Relaxed structures: P63/mmc Zr(0001) on Fm-3m Al(111)

3 cells of Zr(0001) on 4 of Al(111), with [01-10] along [10-1]; the film is strained by +0.4% and +0.4% in the plane and −0.2% along its normal. The learned potential PET-MAD placed the film on the substrate, for up to three pairs of terminations. DFT then relaxed up to 6 Å on each side of the interface, with the rest of the substrate held and the rest of the film rigid, and the same atoms of each slab alone.

The interface (Al24Zr15), relaxed in r2SCAN+rVV10:
39
Lattice="5.6254 0 0 -2.8127 4.8717 0 0 0 38.4" pbc="T T F"
Al 1.405 0.803 7.087
Al 4.217 0.803 7.087
Al -0.002 3.239 7.087
Al 2.811 3.239 7.087
Al 0.002 1.62 9.405
Al 2.814 1.62 9.405
Al -1.405 4.056 9.405
Al 1.408 4.056 9.405
Al 0 0 11.702
Al 2.813 0 11.702
Al -1.406 2.436 11.702
Al 1.406 2.436 11.702
Al 1.406 0.812 13.998
Al 4.219 0.812 13.998
Al 0 3.248 13.998
Al 2.813 3.248 13.998
Al -0.008 1.665 16.275
Al -1.373 4.047 16.288
Al 1.37 4.041 16.279
Al 2.817 1.622 16.433
Al 5.614 0.01 18.274
Al 1.36 2.468 18.841
Al -0.018 4.87 18.85
Al -1.41 2.454 18.851
Zr 5.571 0.031 20.988
Zr 2.768 1.644 21.293
Zr -0.042 3.279 21.306
Zr 3.757 0.032 23.748
Zr 0.873 1.599 23.744
Zr 3.672 3.313 23.743
Zr 5.572 0.008 26.297
Zr 2.759 1.632 26.297
Zr -0.054 3.256 26.297
Zr 3.695 0.006 28.898
Zr 0.882 1.63 28.898
Zr 3.695 3.254 28.898
Zr 5.566 0.007 31.322
Zr 2.753 1.631 31.322
Zr -0.059 3.255 31.322

The strained slab of P63/mmc Zr(0001) alone (Zr15), relaxed in r2SCAN+rVV10:
15
Lattice="5.6254 0 0 -2.8127 4.8717 0 0 0 24" pbc="T T F"
Zr 5.597 0.034 6.982
Zr 2.786 1.655 6.986
Zr -0.025 3.281 6.986
Zr 3.726 0.032 9.39
Zr 0.911 1.655 9.389
Zr 3.724 3.281 9.385
Zr 5.601 0.03 12.001
Zr 2.788 1.654 12.001
Zr -0.025 3.278 12.001
Zr 3.724 0.027 14.602
Zr 0.911 1.651 14.602
Zr 3.724 3.275 14.602
Zr 5.595 0.029 17.026
Zr 2.782 1.653 17.026
Zr -0.03 3.276 17.026
